Relaxed surfaces of Rh2TiSn (I4/mmm)

Miller indices refer to the conventional cell with roughly a = 4.1 Å, c = 7.3 Å. A slab's termination, or an adsorbate's site, needn't be the most stable one. Unless it was free, the lattice is the bulk crystal's, which may come from another functional.

A (112) slab (14 Rh, 7 Sn and 7 Ti atoms), relaxed in r2SCAN:
28
Lattice="4.6745 0 0 0 5.8267 0 0 0 28.37" pbc="T T F"
Sn 0.332 2.913 7.085
Ti 0.367 0 7.516
Rh 2.68 1.487 7.511
Rh 2.68 4.34 7.511
Ti 2.91 2.913 9.542
Rh 0.491 1.477 9.578
Rh 0.491 4.35 9.578
Sn 2.858 0 9.681
Ti 1.053 0 11.906
Rh 3.439 1.457 11.939
Sn 1.102 2.913 11.887
Rh 3.439 4.37 11.939
Sn 3.902 0 14.185
Rh 1.565 1.454 14.185
Ti 3.902 2.913 14.185
Rh 1.565 4.372 14.185
Rh 4.365 1.457 16.431
Rh 4.365 4.37 16.431
Ti 2.076 0 16.464
Sn 2.027 2.913 16.483
Sn 0.271 0 18.689
Rh 2.638 1.477 18.792
Ti 0.219 2.913 18.828
Rh 2.638 4.35 18.792
Ti 2.762 0 20.854
Rh 0.449 1.487 20.859
Rh 0.449 4.34 20.859
Sn 2.798 2.913 21.285

A (213) slab (28 Rh, 14 Sn and 14 Ti atoms), relaxed in r2SCAN:
56
Lattice="9.2129 0 0 -1.8426 9.1657 0 0 0 24.9884" pbc="T T F"
Ti -1.713 8.579 7.737
Sn 2.996 0.283 7.796
Rh 1.126 2.13 7.942
Sn 1.85 4.781 7.925
Rh 0.177 6.951 7.999
Rh 3.73 2.871 8.633
Rh 2.819 7.345 8.623
Ti 4.52 5.411 8.939
Ti 5.485 0.777 8.994
Rh 5.6 8.101 9.235
Sn 8.21 1.592 9.285
Sn 7.322 5.979 9.27
Rh 6.395 3.463 9.394
Rh 0.008 4.175 9.917
Rh -0.886 8.75 9.947
Ti 1.824 2.123 10.177
Ti 0.891 6.697 10.305
Rh 3.633 0.238 10.644
Rh 2.746 4.843 10.624
Sn 4.524 2.778 11.14
Sn 3.664 7.394 11.103
Rh 6.442 0.795 11.346
Rh 5.517 5.423 11.329
Ti 7.373 3.3 11.676
Ti 6.505 7.848 11.697
Rh -0.003 1.355 11.968
Rh -0.945 5.919 12.059
Sn 0.916 3.885 12.425
Sn 0.006 8.476 12.563
Rh 1.866 6.443 12.93
Rh 2.767 1.841 13.02
Ti 3.629 4.514 13.292
Ti 2.761 9.062 13.312
Rh 5.534 2.401 13.642
Rh 4.617 6.938 13.659
Sn 7.453 0.417 13.848
Sn 6.47 4.968 13.885
Rh 8.344 2.958 14.344
Rh 7.389 7.518 14.364
Ti 0.031 5.665 14.684
Ti 0.94 1.072 14.811
Rh 1.807 3.611 15.042
Rh 0.914 8.187 15.071
Rh 3.739 8.898 15.595
Sn 3.766 1.604 15.704
Sn 2.812 6.383 15.718
Rh 4.534 4.26 15.754
Ti 6.492 2.419 15.994
Ti 5.614 6.95 16.05
Rh 8.247 0.324 16.356
Rh 7.315 5.016 16.366
Rh 1.638 1.065 17.047
Rh 0.745 5.411 16.99
Sn -0.928 7.581 17.064
Sn -0.232 2.912 17.193
Ti 2.634 3.783 17.251

A (111) slab (32 Rh, 16 Sn and 16 Ti atoms), relaxed in r2SCAN:
64
Lattice="5.8267 0 0 0 15.7406 0 0 0 25.5256" pbc="T T F"
Sn 2.913 0.091 7.03
Ti 0 0.036 7.464
Sn 0 3.195 8.264
Rh 1.416 5.452 8.251
Rh 4.411 5.452 8.251
Rh 1.482 13.82 8.259
Rh 4.345 13.82 8.259
Sn 2.913 11.478 8.411
Ti 2.913 3.568 8.749
Ti 0 11.646 8.858
Rh 1.456 1.084 9.277
Rh 4.371 1.084 9.277
Rh 1.436 9.45 9.463
Rh 4.39 9.45 9.463
Sn 2.913 7.185 9.603
Ti 0 6.917 9.959
Ti 2.913 14.774 10.112
Sn 0 14.675 10.282
Rh 1.453 4.557 10.755
Rh 4.373 4.557 10.755
Rh 1.481 12.368 10.797
Rh 4.345 12.368 10.797
Sn 2.913 2.31 11.343
Ti 0 2.387 11.277
Ti 2.913 10.213 11.305
Sn 0 10.199 11.567
Rh 1.472 7.865 11.949
Rh 4.355 7.865 11.949
Rh 1.463 0.195 12.146
Rh 4.364 0.195 12.146
Ti 2.913 5.73 12.538
Sn 0 5.683 12.732
Sn 2.913 13.615 12.793
Ti 0 13.568 12.987
Rh 1.45 3.361 13.379
Rh 4.376 3.361 13.379
Rh 1.441 11.432 13.577
Rh 4.386 11.432 13.577
Sn 2.913 9.099 13.959
Sn 0 1.247 14.182
Ti 2.913 1.169 14.249
Ti 0 9.084 14.221
Rh 1.432 6.929 14.729
Rh 4.395 6.929 14.729
Rh 1.46 14.74 14.771
Rh 4.367 14.74 14.771
Sn 2.913 4.622 15.244
Ti 0 4.523 15.414
Ti 2.913 12.38 15.567
Sn 0 12.113 15.922
Rh 1.477 9.847 16.062
Rh 4.35 9.847 16.062
Rh 1.458 2.472 16.248
Rh 4.369 2.472 16.248
Ti 2.913 7.652 16.668
Ti 0 15.729 16.776
Sn 0 7.819 17.114
Sn 2.913 0.362 17.262
Rh 1.432 5.477 17.266
Rh 4.395 5.477 17.266
Rh 1.498 13.845 17.274
Rh 4.329 13.845 17.274
Ti 2.913 3.52 18.061
Sn 0 3.466 18.496
